Relaxed structures: P-4m2 AlGaAs2(112) [zincblende (110)] on I-42d CuInSe2(110)

2 cells of AlGaAs2(112) on 2 of CuInSe2(110), with [11-1] along [1-10]; the film is strained by +2.8% and +2.2% in the plane and −1.2% along its normal. The learned potential PET-MAD placed the film on the substrate, for up to three pairs of terminations. DFT then relaxed up to 6 Å on each side of the interface, with the rest of the substrate held and the rest of the film rigid, and the same atoms of each slab alone.

The interface (22 Al, 44 As, 22 Cu, 22 Ga, 22 In and 44 Se atoms), relaxed in r2SCAN+rVV10:
176
Lattice="4.7131 6.689 0 -9.4933 6.689 0 0 0 56" pbc="T T F"
Se -6.941 7.616 6.693
Se 0.162 7.616 6.693
Se -2.388 4.078 6.86
Se -4.778 10.767 6.86
In -9.012 6.515 7.564
In -1.908 6.515 7.564
Cu -6.826 9.763 7.581
Cu 0.277 9.763 7.581
Cu -6.184 6.815 8.802
Cu 0.919 6.815 8.802
Se -5.91 4.343 8.905
Se 1.193 4.343 8.905
In -1.187 3.265 9.007
In -3.577 9.954 9.007
Se -3.761 7.378 9.137
Se 3.342 7.378 9.137
Se -7.209 7.451 10.905
Se -0.106 7.451 10.905
In -4.744 3.377 11.029
In 2.359 3.377 11.029
Cu -2.399 6.683 11.012
Cu 4.705 6.683 11.012
Se -2.302 4.273 11.163
Se -4.692 10.962 11.163
Se -1.115 0.937 12.953
Se -3.506 7.626 12.953
Cu -1.195 3.345 13.077
In -5.942 6.689 13.077
In 1.161 6.689 13.077
Cu -3.585 10.034 13.077
Se 1.099 4.08 13.201
Se -1.291 10.769 13.201
Se -2.453 4.08 14.999
Se -4.843 10.769 14.999
In 0 0 15.123
Cu -4.747 3.344 15.123
Cu 2.357 3.344 15.123
In -2.39 6.689 15.123
Se -7.057 7.626 15.246
Se 0.046 7.626 15.246
Se -5.862 4.282 17.045
Se 1.241 4.282 17.045
In -1.195 3.345 17.168
Cu -5.942 6.689 17.168
Cu 1.161 6.689 17.168
In -3.585 10.034 17.168
Se -3.648 7.424 17.292
Se 3.455 7.424 17.292
Se -7.199 7.424 19.091
Se -0.096 7.424 19.091
Cu 0 0 19.214
In -4.747 3.344 19.214
In 2.357 3.344 19.214
Cu -2.39 6.689 19.214
Se -2.31 4.282 19.338
Se -4.701 10.971 19.338
Se -1.115 0.937 21.136
Se -3.506 7.626 21.136
Cu -1.195 3.345 21.26
In -5.942 6.689 21.26
In 1.161 6.689 21.26
Cu -3.585 10.034 21.26
Se 1.099 4.08 21.383
Se -1.291 10.769 21.383
Se -2.458 4.08 23.178
Se -4.848 10.769 23.181
In -9.482 6.693 23.295
In -2.38 6.692 23.295
Cu -7.133 10.022 23.295
Cu -0.029 10.019 23.294
Se -7.048 7.626 23.435
Se 0.056 7.623 23.437
Se -5.852 4.302 25.198
Se 1.25 4.298 25.203
In -1.168 3.328 25.313
In -3.551 10.011 25.309
Cu -5.943 6.706 25.382
Cu 1.163 6.7 25.383
Se -3.639 7.417 25.462
Se 3.463 7.422 25.46
Se -7.17 7.438 27.318
Se -0.076 7.458 27.316
In 2.223 3.348 27.436
Se -2.378 4.367 27.434
In -0.144 10.072 27.433
Se -4.782 11.06 27.426
Cu -0.008 0.164 27.473
Cu -2.415 6.826 27.483
As -1.3 0.93 29.28
As -3.682 7.658 29.289
Ga -5.997 6.869 29.423
Al 1.071 6.872 29.381
Al -3.721 10.096 29.443
Ga -1.317 3.36 29.492
As -6.143 4.373 29.463
As 0.956 4.377 29.465
Ga -0.192 0.174 31.319
Al -2.571 6.872 31.312
As -7.324 7.695 31.337
As -0.21 7.686 31.329
As -4.96 11.049 31.342
Ga -4.898 3.479 31.394
Al 2.209 3.487 31.39
As -2.574 4.368 31.352
As -1.369 1.008 33.33
Al -1.362 3.497 33.325
As -6.125 4.357 33.341
As 0.978 4.352 33.334
Al -6.106 6.852 33.315
Ga 0.998 6.851 33.322
As -3.759 7.686 33.32
Ga -3.756 10.181 33.325
Al -0.166 0.153 35.301
Al -4.913 3.497 35.301
Ga 2.185 3.497 35.304
As -2.567 4.344 35.298
Ga -2.562 6.842 35.304
As -7.314 7.688 35.298
As -0.213 7.696 35.307
As -4.96 11.04 35.307
As -1.368 1.005 37.275
Ga -1.363 3.503 37.28
As -6.114 4.35 37.275
As 0.986 4.357 37.283
Ga -6.109 6.848 37.28
Al 1 6.848 37.277
As -3.76 7.702 37.283
Al -3.747 10.192 37.277
Ga -0.163 0.165 39.257
Ga -4.91 3.51 39.257
Al 2.199 3.509 39.254
As -2.561 4.363 39.26
Al -2.548 6.854 39.254
As -7.308 7.708 39.26
As -0.202 7.7 39.252
As -4.949 11.045 39.252
As -1.362 1.025 41.236
Al -1.348 3.516 41.23
As -6.108 4.369 41.236
As 0.997 4.362 41.228
Al -6.095 6.86 41.23
Ga 1.003 6.86 41.233
As -3.749 7.707 41.228
Ga -3.744 10.205 41.233
Al -0.149 0.177 43.207
Al -4.896 3.522 43.207
Ga 2.202 3.522 43.21
As -2.55 4.368 43.205
Ga -2.545 6.866 43.21
As -7.296 7.713 43.205
As -0.196 7.72 43.213
As -4.942 11.065 43.213
As -1.348 1.008 45.184
Ga -1.331 3.513 45.173
As -6.095 4.352 45.184
As 1.026 4.359 45.206
Ga -6.077 6.857 45.173
Al 1.013 6.855 45.166
As -3.721 7.703 45.206
Al -3.734 10.2 45.166
As -0.21 7.717 47.143
As -4.957 11.061 47.143
Ga -0.16 0.182 47.219
Ga -4.906 3.526 47.219
Al 2.193 3.521 47.243
As -2.564 4.38 47.161
Al -2.554 6.865 47.243
As -7.311 7.725 47.161
Al -1.015 3.279 48.67
Al -5.762 6.624 48.67
Ga 1.355 6.635 48.661
Ga -3.391 9.98 48.661
As -1.221 0.929 49.324
As -5.968 4.273 49.324
As 1.116 4.292 49.315
As -3.631 7.637 49.315

The strained slab of P-4m2 AlGaAs2(112) [zincblende (110)] alone (22 Al, 44 As and 22 Ga atoms), relaxed in r2SCAN+rVV10:
88
Lattice="4.7131 6.689 0 -9.4933 6.689 0 0 0 33.6" pbc="T T F"
As -1.241 0.916 6.724
As -5.988 4.261 6.724
As 1.092 4.276 6.731
As -3.655 7.62 6.731
Ga -1.032 3.259 7.39
Ga -5.779 6.603 7.39
Al 1.336 6.616 7.4
Al -3.411 9.96 7.4
Ga -0.179 0.167 8.829
Ga -4.926 3.511 8.829
Al 2.175 3.517 8.809
Al -2.571 6.861 8.809
As -2.582 4.367 8.903
As -7.329 7.712 8.903
As -0.229 7.708 8.896
As -4.975 11.053 8.895
As -1.358 1.003 10.863
Al -1.354 3.501 10.884
As -6.104 4.348 10.863
As 1.001 4.333 10.851
Al -6.101 6.845 10.884
Ga 1.002 6.838 10.889
As -3.745 7.678 10.851
Ga -3.745 10.182 10.889
Al -0.167 0.154 12.846
Al -4.913 3.499 12.846
Ga 2.184 3.499 12.849
As -2.568 4.345 12.844
Ga -2.563 6.843 12.849
As -7.315 7.69 12.844
As -0.214 7.697 12.852
As -4.96 11.041 12.852
As -1.369 1.007 14.821
Ga -1.363 3.505 14.826
As -6.115 4.351 14.821
As 0.985 4.358 14.829
Ga -6.11 6.849 14.826
Al 0.999 6.849 14.823
As -3.761 7.703 14.829
Al -3.748 10.194 14.823
Ga -0.164 0.167 16.802
Ga -4.911 3.511 16.802
Al 2.198 3.511 16.799
As -2.562 4.365 16.806
Al -2.548 6.855 16.799
As -7.308 7.709 16.806
As -0.203 7.702 16.797
As -4.949 11.046 16.797
As -1.362 1.026 18.782
Al -1.349 3.517 18.776
As -6.109 4.371 18.782
As 0.997 4.364 18.774
Al -6.096 6.862 18.776
Ga 1.002 6.862 18.779
As -3.75 7.708 18.774
Ga -3.745 10.206 18.779
Al -0.15 0.179 20.753
Al -4.896 3.523 20.753
Ga 2.201 3.523 20.756
As -2.551 4.37 20.75
Ga -2.545 6.868 20.756
As -7.297 7.714 20.75
As -0.197 7.721 20.759
As -4.943 11.066 20.759
As -1.349 1.009 22.73
Ga -1.331 3.514 22.718
As -6.095 4.354 22.73
Ga -6.078 6.859 22.718
Al 1.012 6.857 22.712
Al -3.735 10.201 22.712
As 1.025 4.36 22.751
As -3.721 7.704 22.751
As -2.565 4.382 24.707
As -7.312 7.726 24.707
As -0.211 7.718 24.689
As -4.958 11.063 24.689
Ga -0.16 0.183 24.765
Ga -4.907 3.527 24.765
Al 2.192 3.522 24.788
Al -2.554 6.867 24.788
Al -1.016 3.28 26.216
Al -5.763 6.625 26.216
Ga 1.355 6.637 26.207
Ga -3.392 9.981 26.207
As -1.222 0.93 26.87
As -5.969 4.275 26.87
As 1.115 4.294 26.86
As -3.632 7.638 26.86
